Relaxed surfaces of AsB3O6 (P212121)

Miller indices refer to the conventional cell with roughly a = 4.9 Å, b = 8.9 Å, c = 12.2 Å. A slab's termination, or an adsorbate's site, needn't be the most stable one. Unless it was free, the lattice is the bulk crystal's, which may come from another functional.

A (010) slab (8 As, 24 B and 48 O atoms), relaxed in r2SCAN:
80
Lattice="4.8644 0 0 0 12.1923 0 0 0 31.5439" pbc="T T F"
O 3.944 11.242 7.734
O 4.647 1.336 8.037
B 0.042 12.177 7.975
O 4.44 5.694 8.248
O 1.252 11.716 8.406
O 1.068 7.466 8.468
As 3.583 4.177 8.585
O 2.519 9.278 8.592
B 0.534 2.087 8.93
B 0.25 6.54 9.064
O 0.204 3.368 9.201
B 1.786 8.341 9.239
B 1.966 0.224 9.341
As 3.754 10.332 9.284
O 1.623 1.537 9.586
O 2.924 11.758 10.045
O 2.853 4.639 10.127
O 0.103 6.551 10.439
O 1.728 8.282 10.615
B 0.825 7.439 11.223
B 3.318 4.816 11.389
O 4.282 4.012 11.957
O 2.674 5.756 12.169
O 0.484 7.517 12.537
O 0.203 0.926 12.903
As 1.578 2.05 13.061
O 3.591 11.305 13.08
O 2.073 9.52 13.227
B 4.663 4.211 13.267
B 3.137 6.029 13.44
B 4.554 12.107 13.647
B 2.998 10.314 13.821
O 0.718 3.409 13.859
O 4.096 5.22 14.009
As 1.25 8.136 14.029
O 2.655 7.062 14.173
O 2.343 1.447 14.557
O 0.13 11.84 14.93
O 3.356 10.124 15.139
B 4.327 10.911 15.712
B 1.894 1.281 15.832
O 0.924 2.069 16.404
O 2.562 0.353 16.614
O 4.776 10.746 16.987
O 0.223 5.131 17.371
As 3.682 4.057 17.515
O 1.664 6.973 17.535
B 0.566 1.879 17.723
O 3.151 8.783 17.685
B 2.122 0.085 17.896
B 0.705 6.164 18.104
O 4.505 2.672 18.317
B 2.231 7.981 18.277
O 1.159 0.887 18.464
As 4.01 10.143 18.483
O 2.635 11.266 18.641
O 2.916 4.676 19.007
O 0.242 6.436 19.375
O 1.849 8.181 19.587
B 0.886 7.377 20.155
B 3.257 4.754 20.321
O 4.161 3.911 20.929
O 2.535 5.642 21.105
O 0.421 7.554 21.417
O 0.492 0.434 21.499
O 4.056 10.656 21.958
B 4.398 11.969 22.203
As 1.322 1.86 22.26
B 4.218 3.852 22.305
O 2.636 8.824 22.343
B 2.682 5.652 22.48
B 2.967 10.105 22.614
O 0.087 2.914 22.952
As 1.151 8.015 22.959
O 3.684 0.476 23.138
O 3.5 4.727 23.076
O 2.007 6.498 23.296
O 2.215 10.857 23.507
B 2.474 0.015 23.569
O 1.512 0.95 23.81

A (100) slab (12 As, 36 B and 72 O atoms), relaxed in r2SCAN:
120
Lattice="8.866 0 0 0 12.1923 0 0 0 28.3875" pbc="T T F"
O 3.815 11.776 6.779
O 3.546 4.929 6.862
O 1.513 6.141 6.854
B 2.211 4.978 7.104
O 8.405 7.428 7.059
B 0.181 6.234 7.173
B 7.871 8.634 7.338
O 8.633 9.797 7.376
O 1.523 3.852 7.503
As 4.903 4.034 7.571
O 8.357 5.087 7.551
O 6.521 8.737 7.603
B 0.166 3.887 7.694
B 8.077 11.014 7.748
O 8.817 12.158 7.672
O 8.37 2.731 8.031
As 3.256 10.849 7.971
B 5.982 9.902 8.09
O 6.765 11.038 8.187
O 3.951 2.781 8.485
O 4.69 9.898 8.533
As 0.366 1.324 8.777
O 5.229 5.097 8.971
B 4.617 1.831 9.171
O 5.994 1.844 9.227
O 3.125 6.169 9.38
B 4.492 6.075 9.553
O 1.088 7.291 9.669
O 3.935 0.848 9.869
B 6.678 0.982 10.04
B 2.416 7.186 9.978
O 8.036 0.922 10.054
O 5.149 7 10.34
As 8.589 8.1 10.466
O 3.079 8.12 10.737
B 4.612 0.046 10.771
O 5.975 0.188 10.933
B 4.438 8.014 10.928
O 0.669 9.467 11.157
O 3.879 11.321 11.442
O 5.086 8.907 11.729
O 8.449 7.11 11.938
O 1.651 5.907 12.033
B 0.049 10.326 12.001
O 3.704 4.802 12.162
O 7.576 10.149 12.283
B 0.343 6.099 12.427
B 2.417 4.908 12.601
O 0.757 11.34 12.588
As 4.19 10.116 12.708
As 5.179 4.119 12.886
B 6.93 10.995 13.144
O 8.631 5.229 13.321
O 1.826 4.025 13.471
O 5.621 10.865 13.481
B 0.134 12.181 13.479
O 4.371 2.696 13.612
O 7.663 11.983 13.783
B 0.517 4.215 13.86
O 0.862 0.983 14.033
O 5.295 5.113 14.355
B 4.95 1.881 14.527
O 3.23 6.305 14.605
O 8.804 3.4 14.775
O 6.259 2.071 14.916
B 4.567 6.108 14.908
O 1.188 7.423 14.906
O 4.198 0.867 15.067
B 2.497 7.293 15.244
As 0.746 1.977 15.501
As 8.623 8.173 15.68
B 6.85 1.188 15.787
O 5.19 6.948 15.799
B 4.776 12.189 15.96
O 3.143 8.14 16.105
O 8.137 1.295 16.225
O 6.084 0.189 16.355
B 4.482 7.962 16.387
O 4.016 11.178 16.45
O 0.653 9.381 16.658
O 8.312 6.967 16.946
O 5.102 8.821 17.23
O 1.542 5.908 17.455
B 0.005 10.274 17.46
B 0.179 6.05 17.616
O 7.512 10.168 17.65
As 4.156 10.189 17.921
O 0.716 11.288 18.048
B 2.245 5.115 18.348
O 3.603 5.174 18.333
B 6.849 11.103 18.41
O 8.368 5.248 18.518
O 5.521 10.998 18.718
B 0.059 0.022 18.835
O 7.558 12.12 19.007
B 0.184 4.265 19.217
O 1.561 4.252 19.161
O 0.796 0.999 19.417
As 4.799 4.772 19.61
O 8.384 3.315 19.903
O 0.257 8.391 19.855
O 2.333 7.25 20.2
B 1.549 8.386 20.298
O 3.937 3.365 20.356
As 7.689 7.439 20.417
B 3.644 7.274 20.639
B 4.599 2.209 20.693
O 4.384 6.131 20.716
O 3.924 1.009 20.836
As 0.47 2.062 20.816
O 2.088 9.552 20.784
O 5.956 2.244 20.884
O 4.2 8.491 21.011
B 3.438 9.655 21.049
B 4.614 12.054 21.214
B 6.644 1.118 21.283
O 3.972 10.86 21.329
O 7.979 1.167 21.526
O 5.946 12.148 21.534
O 8.248 6.512 21.609

A (100) slab (20 As, 60 B and 120 O atoms), relaxed in r2SCAN:
200
Lattice="8.866 0 0 0 12.1923 0 0 0 38.1164" pbc="T T F"
O 3.442 4.865 6.911
O 1.407 6.079 6.889
O 3.715 11.72 6.857
O 8.301 7.372 7.097
B 2.107 4.92 7.155
B 0.077 6.178 7.217
B 7.767 8.576 7.384
O 8.527 9.74 7.428
O 1.42 3.799 7.569
As 4.799 3.982 7.633
O 8.254 5.034 7.609
O 6.417 8.677 7.653
O 8.709 12.1 7.735
B 0.063 3.834 7.757
B 7.972 10.955 7.809
As 3.156 10.789 8.046
O 8.267 2.677 8.095
B 5.879 9.838 8.151
O 6.662 10.974 8.256
O 3.851 2.734 8.559
O 4.588 9.83 8.598
As 0.264 1.269 8.838
O 5.124 5.057 9.023
B 4.517 1.786 9.247
O 5.895 1.798 9.302
O 3.029 6.16 9.389
B 4.387 6.038 9.6
O 0.995 7.291 9.673
O 3.838 0.803 9.949
B 2.314 7.158 10.008
B 6.58 0.935 10.113
O 7.937 0.87 10.12
O 5.038 6.943 10.418
As 8.487 8.057 10.492
B 4.516 -0.001 10.848
O 2.967 8.064 10.812
O 5.879 0.144 11.01
B 4.324 7.953 11.01
O 0.549 9.422 11.215
O 3.787 11.268 11.514
O 4.97 8.84 11.82
O 1.533 5.76 11.938
O 8.36 7.024 11.934
O 3.604 4.675 12.075
B 8.794 10.277 12.061
B 0.267 6.019 12.418
O 7.46 10.086 12.361
B 2.335 4.818 12.554
O 0.629 11.303 12.638
As 5.098 4.071 12.827
As 4.075 10.061 12.784
B 6.818 10.921 13.237
O 8.592 5.204 13.388
O 1.789 4.003 13.517
B 0.01 12.128 13.546
O 4.319 2.659 13.613
O 5.51 10.792 13.573
B 0.489 4.199 13.929
O 7.554 11.897 13.892
O 0.719 0.962 14.066
O 5.204 5.131 14.253
O 3.204 6.453 14.279
O 1.144 7.551 14.483
B 4.888 1.869 14.553
B 4.473 6.161 14.742
O 6.195 2.07 14.949
O 8.791 3.402 14.87
B 2.42 7.388 14.933
O 4.135 0.868 15.119
As 8.512 8.137 15.261
As 0.692 1.933 15.553
O 5.042 6.966 15.704
B 6.765 1.237 15.879
O 2.989 8.176 15.902
B 4.692 0.045 16.067
O 0.446 9.527 16.073
O 8.052 1.337 16.311
B 4.298 7.968 16.28
O 5.978 0.291 16.512
O 3.958 11.209 16.553
O 1.535 5.743 16.691
O 8.4 7.056 16.665
O 3.593 4.645 16.897
B 8.73 10.304 17.018
B 0.262 6.023 17.151
O 4.879 8.756 17.217
B 2.315 4.803 17.342
O 7.416 10.105 17.386
O 0.611 11.293 17.611
As 5.088 4.056 17.68
As 4.061 10.161 17.986
O 8.559 5.22 18.114
O 1.739 4.002 18.298
B 6.833 10.913 18.333
O 4.287 2.663 18.486
B 0.03 12.114 18.55
B 0.433 4.215 18.687
O 5.55 10.767 18.767
O 0.756 0.958 19.031
O 7.612 11.85 18.991
O 5.189 5.138 19.085
O 3.179 6.439 19.126
O 1.117 7.521 19.349
B 4.866 1.881 19.429
O 8.72 3.433 19.63
B 4.463 6.174 19.567
O 6.172 2.095 19.818
B 2.4 7.376 19.783
O 4.126 0.876 20.002
As 8.494 8.128 20.13
As 0.655 2.04 20.437
O 5.044 6.996 20.506
O 2.983 8.183 20.731
B 6.748 1.293 20.775
O 0.446 9.532 20.9
B 4.695 0.073 20.965
B 4.297 7.984 21.098
O 8.026 1.451 21.22
O 5.968 0.353 21.425
O 3.967 11.232 21.451
O 1.545 5.805 21.605
O 8.391 7.08 21.564
O 3.619 4.759 21.805
B 8.731 10.32 21.836
B 0.259 6.051 22.049
O 4.879 8.761 22.043
B 2.332 4.86 22.238
O 7.422 10.113 22.215
O 0.609 11.323 22.412
As 5.125 4.163 22.563
As 4.079 10.151 22.856
O 8.568 5.228 22.998
O 4.358 2.694 23.246
O 1.762 4.026 23.168
B 6.853 10.901 23.184
B 0.04 12.127 23.375
B 0.455 4.227 23.564
O 5.577 10.737 23.633
O 7.637 11.836 23.838
O 0.771 0.965 23.864
O 5.152 5.134 24.05
B 4.922 1.897 24.188
O 3.121 6.391 24.225
O 8.752 3.437 24.504
O 1.077 7.496 24.543
O 6.222 2.093 24.599
B 4.443 6.161 24.571
O 4.159 0.892 24.729
B 2.385 7.368 24.879
As 0.665 2.025 25.29
As 8.508 8.227 25.332
O 5.062 6.985 25.479
B 6.768 1.278 25.562
B 4.7 0.077 25.698
O 3.027 8.202 25.755
O 8.037 1.421 26.042
B 4.361 8.012 26.055
O 5.966 0.336 26.179
O 3.927 11.265 26.182
O 0.537 9.448 26.297
O 8.22 7.02 26.602
O 4.982 8.866 26.902
O 1.446 5.952 27.106
B 8.757 10.335 27.107
B 0.083 6.097 27.268
O 7.4 10.224 27.305
As 4.054 10.231 27.624
O 0.605 11.346 27.699
B 2.147 5.161 28.004
O 3.504 5.226 27.997
B 6.747 11.13 28.108
O 8.271 5.293 28.168
O 5.428 10.998 28.443
B 8.82 0.058 28.516
O 7.462 12.129 28.728
O 1.462 4.298 28.814
B 0.084 4.311 28.869
O 0.691 1.039 29.093
As 4.697 4.827 29.279
O 0.155 8.459 29.518
O 8.283 3.362 29.557
O 2.229 7.315 29.861
O 3.834 3.419 30.022
B 1.446 8.451 29.965
As 7.589 7.5 30.071
B 3.539 7.334 30.307
B 4.496 2.262 30.359
O 4.276 6.188 30.382
O 3.821 1.063 30.507
As 0.366 2.115 30.484
O 5.853 2.297 30.547
O 1.984 9.612 30.464
O 4.094 8.548 30.689
B 3.334 9.713 30.732
B 4.51 12.111 30.9
B 6.54 1.176 30.962
O 3.868 10.917 31.02
O 5.84 0.018 31.228
O 7.875 1.231 31.206
O 8.148 6.569 31.26

A (101) slab (20 As, 60 B and 120 O atoms), relaxed in r2SCAN:
200
Lattice="8.866 0 0 0 13.1269 0 0 0 39.3493" pbc="T T F"
O 3.308 5.359 7.609
O 5.415 4.262 7.851
O 1.084 6.115 7.906
B 4.613 5.338 8.047
B 2.4 6.165 8.243
O 3.611 2.277 8.445
O 5.107 6.439 8.734
As 8.433 6.209 8.813
As 5.283 2.808 8.902
O 1.628 3.494 9.029
B 2.42 2.358 9.063
O 2.853 7.068 9.19
B 4.202 7.206 9.407
O 8.45 4.624 9.621
O 1.904 1.22 9.698
B 0.424 3.561 9.68
O 0.234 7.121 10.228
O 4.64 8.107 10.34
O 8.865 2.47 10.424
O 4.885 3.673 10.369
B 0.841 1.412 10.514
O 4.791 1.495 11.35
B 8.49 7.683 11.284
B 5.207 0.271 11.5
O 0.518 0.48 11.501
O 7.134 7.587 11.517
O 4.3 12.32 11.538
B 4.466 2.923 11.558
O 6.569 13.046 11.643
O 2.988 3.056 11.688
B 4.693 11.022 11.728
O 3.733 10.073 11.834
As 3.792 8.278 11.889
O 6.044 10.733 11.881
B 6.944 11.772 11.887
As 1.005 12.032 11.978
O 0.409 8.393 12.186
O 8.258 11.393 12.187
O 1.088 4.237 12.414
B 2.414 3.875 12.59
B 6.572 8.113 12.65
O 5.136 3.42 12.756
O 5.245 8.103 12.927
As 8.552 4.702 13.356
B 8.728 8.856 13.353
O 3.138 4.414 13.632
O 7.402 8.631 13.636
B 4.487 4.092 13.714
O 3.342 0.737 13.98
O 1.213 12.71 14.019
B 2.016 0.794 14.086
O 1.334 1.956 14.127
O 8.142 3.154 14.18
O 0.664 9.545 14.216
B 8.828 2.019 14.319
As 4.713 12.905 14.598
O 8.163 0.848 14.681
O 0.569 5.502 14.727
B 8.808 12.788 14.711
O 5.133 4.513 14.867
O 3.749 11.416 14.94
B 4.423 10.275 15.271
O 8.33 11.706 15.332
O 3.765 9.087 15.358
O 5.78 10.359 15.527
O 3.81 6.765 15.662
B 4.465 7.938 15.689
B 8.769 5.871 15.845
As 0.356 10.193 15.841
B 6.476 9.232 15.91
O 7.473 5.446 16.048
O 5.801 8.043 16.056
O 4.809 0.417 16.24
As 4.134 5.1 16.216
O 7.78 9.29 16.326
O 2.604 1.268 16.656
O 0.504 6.684 16.781
B 3.911 1.065 17.035
O 0.457 2.091 17.081
B 6.764 5.821 17.158
O 5.475 5.45 17.371
B 1.741 1.932 17.513
B 8.683 7.029 17.918
As 7.79 2.281 17.978
O 4.387 1.587 18.213
O 7.418 6.527 18.159
O 3.263 12.04 18.387
O 2.23 2.496 18.667
O 4.215 9.622 18.658
O 1.141 12.968 18.69
O 0.408 7.886 18.795
As 4.842 11.294 18.788
B 2.016 11.919 18.922
O 7.89 0.889 19.099
B 3.529 2.262 19.052
O 8.448 3.503 19.102
B 4.708 8.522 19.278
B 8.746 12.979 19.258
O 3.892 7.422 19.387
O 1.554 10.79 19.552
O 5.987 8.507 19.797
O 8.325 11.876 19.962
B 4.313 6.319 20.091
B 0.275 10.775 20.071
O 4.015 2.667 20.248
B 7.962 3.908 20.297
O 3.457 5.282 20.251
B 6.449 7.378 20.428
As 0.409 8.004 20.561
O 4.841 11.412 20.554
O 6.663 3.675 20.682
O 5.574 6.33 20.66
O 8.648 9.676 20.691
O 7.696 7.258 20.962
O 8.82 4.584 21.137
O 2.985 12.771 21.19
As 3.357 3.889 21.371
B 4.25 12.268 21.431
B 6.174 4.238 21.836
O 1.042 0.72 21.978
B 2.331 0.349 22.191
O 4.89 4.08 22.268
B 8.344 5.106 22.314
O 4.937 12.614 22.569
O 7.037 4.903 22.693
O 3.347 10.008 23.023
As 8.567 1.071 23.133
O 0.376 5.754 23.109
O 3.04 0.725 23.301
O 1.368 11.255 23.294
B 2.043 10.065 23.439
B 4.336 0.299 23.504
As 4.789 9.105 23.509
B 0.032 11.36 23.66
O 8.243 12.532 23.687
O 1.347 8.939 23.822
O 3.897 7.591 24.017
O 8.198 10.211 23.991
B 8.856 9.022 24.078
O 8.182 7.882 24.409
O 0.7 1.657 24.482
O 5.002 0.669 24.622
B 4.375 6.51 24.639
O 3.73 5.323 24.668
As 0.28 6.392 24.752
B 4.395 4.152 25.031
O 5.097 9.753 25.133
O 3.709 3.017 25.169
O 5.767 4.215 25.222
B 6.448 5.377 25.263
O 5.646 6.588 25.331
O 7.775 5.434 25.37
B 0.054 2.079 25.635
O 7.571 1.757 25.718
O 2.969 10.666 25.713
As 4.119 1.469 25.994
B 4.295 10.442 25.997
O 0.812 11.194 26.422
O 0.703 2.751 26.594
B 2.139 11.185 26.699
B 6.847 2.296 26.76
O 5.521 1.933 26.935
O 3.825 7.904 27.162
O 4.842 10.904 27.163
As 5.438 7.266 27.371
B 2.511 7.526 27.462
O 1.611 8.564 27.468
O 8.166 9.225 27.515
As 8.225 11.019 27.46
B 0.26 8.276 27.621
O 7.421 3.114 27.662
O 2.136 6.251 27.706
B 0.033 3.248 27.791
O 4.951 5.69 27.848
B 0.774 5.9 27.849
O 8.733 6.977 27.811
O 2.701 11.71 27.833
O 0.358 4.675 28
B 4.057 11.615 28.065
B 5.274 4.758 28.836
O 4.432 3.7 28.925
O 0.452 2.498 28.98
O 0.207 11.191 29.01
O 4.667 12.177 29.122
O 4.017 1.547 29.729
B 4.857 2.61 29.669
O 6.337 4.951 29.652
B 8.635 12.091 29.942
O 7.286 12.23 30.159
O 6.061 2.676 30.32
B 6.853 3.813 30.286
As 0.85 3.363 30.447
As 4 13.088 30.536
O 0.674 12.859 30.615
O 8.044 3.893 30.904
B 6.833 0.005 31.106
B 0.18 0.832 31.302
O 5.517 0.056 31.444
O 0.982 1.909 31.498
O 7.741 0.811 31.74

A (112) slab (16 As, 48 B and 96 O atoms), relaxed in r2SCAN with the first 83 atoms held:
160
Lattice="10.1128 0 0 -5.433 14.8796 0 0 0 30.6992" pbc="T T F"
O 2.899 12.715 11.516
O 1.026 5.742 11.708
O 1.879 7.925 11.78
O 2.754 10.104 11.789
B 6.754 6.556 12.046
As 0.428 4.126 12.144
B 1.907 6.625 12.235
B 2.812 8.826 12.234
As 3.835 11.432 12.336
O 5.949 3.121 12.429
O 8.258 1.407 12.548
O -5.389 14.837 12.534
O 3.66 3.469 12.971
O 3.778 8.434 13.138
B 9.224 0.692 13.225
O 2.8 6.268 13.229
B 4.992 3.461 13.326
O 7.164 6.948 13.276
O 1.364 3.797 13.63
B 3.809 7.14 13.598
B 2.699 3.792 13.898
O -0.451 14.531 13.929
O 3.237 11.576 14.003
O 1.463 13.185 13.976
As 3.292 0.147 14.235
O 4.714 6.686 14.509
O 9.282 0.713 14.578
O 5.371 3.783 14.607
O -2.901 13.463 14.598
O -3.448 11.184 14.663
O -1.152 11.829 14.661
B -2.491 12.173 14.651
B 2.356 12.374 14.652
B 0.454 13.831 14.668
O 6.087 8.911 14.788
B -3.069 9.87 14.8
As 6.404 7.143 14.87
O -1.737 9.538 14.929
B -0.776 10.521 14.915
O 0.56 10.271 15.011
O 8.799 3.297 15.202
O 3.075 4.002 15.214
O -0.461 5.48 15.275
O 0.414 7.659 15.284
B 4.414 4.111 15.541
As 8.201 1.682 15.638
B -0.433 4.18 15.73
B 0.472 6.381 15.728
As 1.495 8.987 15.83
O 3.609 0.677 15.924
O 2.384 12.393 16.028
O 0.485 13.842 16.042
O 1.32 1.024 16.465
O 1.438 5.99 16.632
O 0.46 3.823 16.723
B 1.451 13.127 16.719
B 2.653 1.016 16.821
O 4.824 4.503 16.77
O 9.136 1.352 17.125
B 1.47 4.695 17.092
B 0.359 1.348 17.392
O -2.791 12.087 17.423
O 0.897 9.131 17.497
O -0.877 10.741 17.47
As -4.48 12.582 17.73
O 2.374 4.241 18.004
O 3.032 1.338 18.102
B 5.282 9.729 18.146
B 0.016 9.93 18.146
O 4.872 11.018 18.093
O 1.509 13.148 18.073
O 4.325 8.739 18.158
O 6.621 9.384 18.156
B -1.886 11.386 18.163
O 3.747 6.466 18.283
B 4.704 7.425 18.294
As 4.064 4.698 18.364
O 6.036 7.094 18.423
B 6.997 8.076 18.409
O 6.459 0.853 18.697
O 0.735 1.557 18.708
B 2.074 1.666 19.035
As 0.428 14.117 19.133
O 2.891 1.236 7.019
O 1.512 3.188 6.994
O -0.128 4.884 6.973
As -1.775 5.474 7.121
O 7.375 4.017 7.267
B 7.588 2.687 7.543
O 6.492 1.902 7.692
B 2.241 2.174 7.653
O 8.859 2.179 7.672
B 0.65 3.979 7.667
O 0.18 0.364 7.95
B 9.009 0.827 7.985
O 7.906 0.054 8.2
B 6.651 0.651 8.29
O 4.779 12.657 8.335
O 3.882 10.482 8.509
As -4.174 14.065 8.667
O 2.902 8.362 8.759
B 4.892 11.416 8.764
O 5.621 0.11 8.943
O -1.701 5.889 8.905
B 3.928 9.253 9.049
O 2.22 2.222 9.076
O 0.683 4.055 9.057
As 2.411 6.768 9.204
O 6.064 6.06 9.408
O 6.002 10.954 9.491
B 1.458 3.123 9.731
B 7.415 6.061 9.782
O 4.971 8.84 9.855
O 3.763 6.106 10.025
B 6.029 9.721 10.037
O 7.379 2.222 10.441
B 5.116 6.232 10.36
O -4.54 14.136 10.43
B 0.017 14.737 10.354
O 9.337 0.941 10.509
O -1.021 13.692 10.541
As 5.625 2.601 10.725
O -3.02 9.229 10.766
B -0.672 12.489 10.93
O 1.303 14.289 10.94
O -1.716 11.496 10.966
B 0.051 0.041 11.145
O 5.005 1.04 11.094
O 1.489 3.164 11.102
O 7.719 6.3 11.106
B 8.255 1.487 11.175
As -1.436 9.836 11.226
O 0.579 12.045 11.273
B 1.581 13.031 11.269
O 5.413 6.44 11.681
O -1.811 7.615 18.303
O 6.752 3.297 19.235
B 7.166 1.932 19.25
O -1.104 3.971 19.309
O -4.13 13.04 19.392
B 7.691 4.331 19.476
O -0.153 9.641 19.483
O -2.065 10.994 19.507
O 8.383 1.737 19.888
O 7.448 5.623 19.932
As -1.36 6.992 19.901
B -1.465 9.796 19.903
B -0.839 2.796 20.001
O 3.694 13.474 19.953
B 5.036 13.48 20.252
O 2.416 1.826 20.351
O -2.09 8.698 20.512
O 1.442 13.978 20.613
B 2.792 14.064 20.825
O 0.083 2.969 20.981
O -4.61 14.011 21.415
As 1.489 2.377 21.825
O 3.293 14.709 21.949
B 10.089 0.007 22.045
O 0.58 1.066 22.661

A (113) slab (16 As, 48 B and 96 O atoms), relaxed in r2SCAN with the first 64 atoms held:
160
Lattice="10.1128 0 0 -3.0931 17.6732 0 0 0 27.4678" pbc="T T F"
O 2.754 7.631 10.824
B 2.812 6.29 11.008
O 1.188 11.841 11.039
O 2.899 10.245 11.073
B 4.696 12.378 11.137
As 0.199 15.061 11.253
B 2.794 13.803 11.442
B 2.699 1.027 11.644
As 3.835 8.825 11.623
O 7.164 4.244 11.658
O 6.188 15.547 11.701
O 3.778 5.728 11.816
B 3.809 4.368 12.011
O 5.371 0.878 12.337
O 4.724 12.124 12.49
O 8.799 0.284 12.824
O 4.714 3.742 12.815
O 2.825 13.542 12.79
As 5.107 16.287 12.932
O 3.075 0.973 12.975
O 0.516 15.246 13.013
B 4.414 1.015 13.317
O 9.652 2.409 13.327
As 6.404 4.12 13.259
O 3.237 8.636 13.286
B 3.791 12.707 13.313
B 9.68 1.045 13.516
O 6.087 5.869 13.529
O 1.463 10.219 13.577
O -1.773 15.479 13.613
B 7.043 6.806 13.729
O 0.414 4.544 13.766
O 8.376 6.456 13.79
O -0.451 11.548 13.797
B 0.472 3.203 13.95
O 6.665 8.121 13.855
O 0.56 7.157 14.015
B -0.776 7.421 13.971
O -1.152 8.754 13.981
B 7.622 9.094 14.039
B -0.441 15.401 13.96
B 2.356 9.291 14.079
O 7.211 10.368 14.242
As 7.972 11.973 14.196
O 6.043 15.67 14.324
O 0.46 0.499 14.419
B 0.454 10.715 14.384
O 4.824 1.156 14.6
As 1.495 5.738 14.565
O 3.849 12.46 14.644
B 7.379 15.613 14.586
O 1.438 2.641 14.758
B 1.47 1.281 14.953
O -0.062 15.464 15.279
O 2.384 9.036 15.433
O 0.485 10.455 15.733
O 2.374 0.655 15.757
O 3.366 14.87 15.766
As 2.768 13.2 15.874
O -2.358 15.558 15.917
O -1.824 12.158 15.955
As 4.064 1.032 16.201
B -1.019 15.601 16.259
O 3.747 2.781 16.471
As 2.982 4.969 7.144
O -2.39 14.693 7.315
O 3.067 6.668 7.393
O 3.962 8.819 7.625
O 4.471 4.329 7.727
O 6.695 5.203 7.706
O 6.221 16.503 7.701
O 4.886 10.982 7.834
O 7.625 0.436 8.038
B 3.991 7.528 7.988
O 1.928 17.142 8.016
O 1.115 14.954 8.135
B 7.018 15.422 8.14
B 2.18 15.789 8.111
B 4.913 9.696 8.153
O 2.603 13.097 8.222
O 4.988 13.562 8.171
B 3.677 13.937 8.221
O 3.47 15.32 8.183
As 5.954 0.925 8.276
O 8.518 6.682 8.273
B 5.647 4.662 8.392
B 7.806 5.546 8.469
B 1.334 13.616 8.481
B 5.341 17.102 8.531
As 6.029 12.203 8.591
O 4.901 7.008 8.876
O 5.877 9.163 8.999
O 0.359 12.907 9.034
B 5.916 7.859 9.361
O -1.44 9.154 9.388
O 7.022 15.175 9.537
O 8.066 4.756 9.583
O 5.734 4.295 9.716
As 8.69 7.509 9.922
O 5.391 16.887 9.905
B -0.578 10.107 9.973
O 5.986 0.889 10.091
O 0.768 3.408 10.228
O 6.869 7.31 10.159
O -1.005 11.353 10.158
B 6.966 4.427 10.342
O 0.68 9.641 10.325
O 5.59 11.805 10.301
O 1.886 5.474 10.363
B 0.004 12.407 10.356
B 6.198 15.852 10.366
As 0.043 1.882 10.63
O 3.644 0.985 10.664
B 1.821 4.163 10.712
O 3.82 13.33 10.662
B 1.566 10.575 10.847
O 1.93 14.69 10.875
B 5.004 0.904 11.005
O -0.506 13.481 11.232
O 1.339 1.001 11.341
O 2.771 3.585 11.508
O 8.184 4.186 16.014
O 5.925 3.524 16.134
B 6.874 4.498 16.129
B 1.158 9.234 16.108
O 6.422 5.81 16.157
O 0.866 5.875 16.158
O 4.62 7.355 16.165
As 5.481 8.842 16.164
B 5.079 6.065 16.28
B 4.605 3.787 16.376
O -1.225 7.261 16.356
B 4.117 15.835 16.415
O 3.786 17.22 16.418
O 4.168 5.088 16.481
O 5.998 12.266 16.645
B 7.819 0.506 16.837
O 9.119 0.089 16.94
B 0.141 6.935 16.929
B 7.353 12.321 16.903
O 0.771 8.279 16.976
O 6.919 8.437 16.97
O 5.254 15.51 17.138
O 7.558 1.816 17.193
B 7.861 7.362 17.205
As 8.92 3.109 17.264
O 3.764 12.761 17.322
B 6.181 16.489 17.454
B 5.104 12.777 17.581
O -0.689 15.514 17.587
O 7.818 12.623 18.146
O -0.084 6.197 18.195
O 7.717 6.573 18.31
B 8.804 5.675 18.383
O 8.476 4.3 18.543
O 7.06 16.435 18.483
O 5.613 13.243 18.786
B 6.981 13.371 18.93
As -1.612 15.728 19.159
O 7.605 14.275 19.742
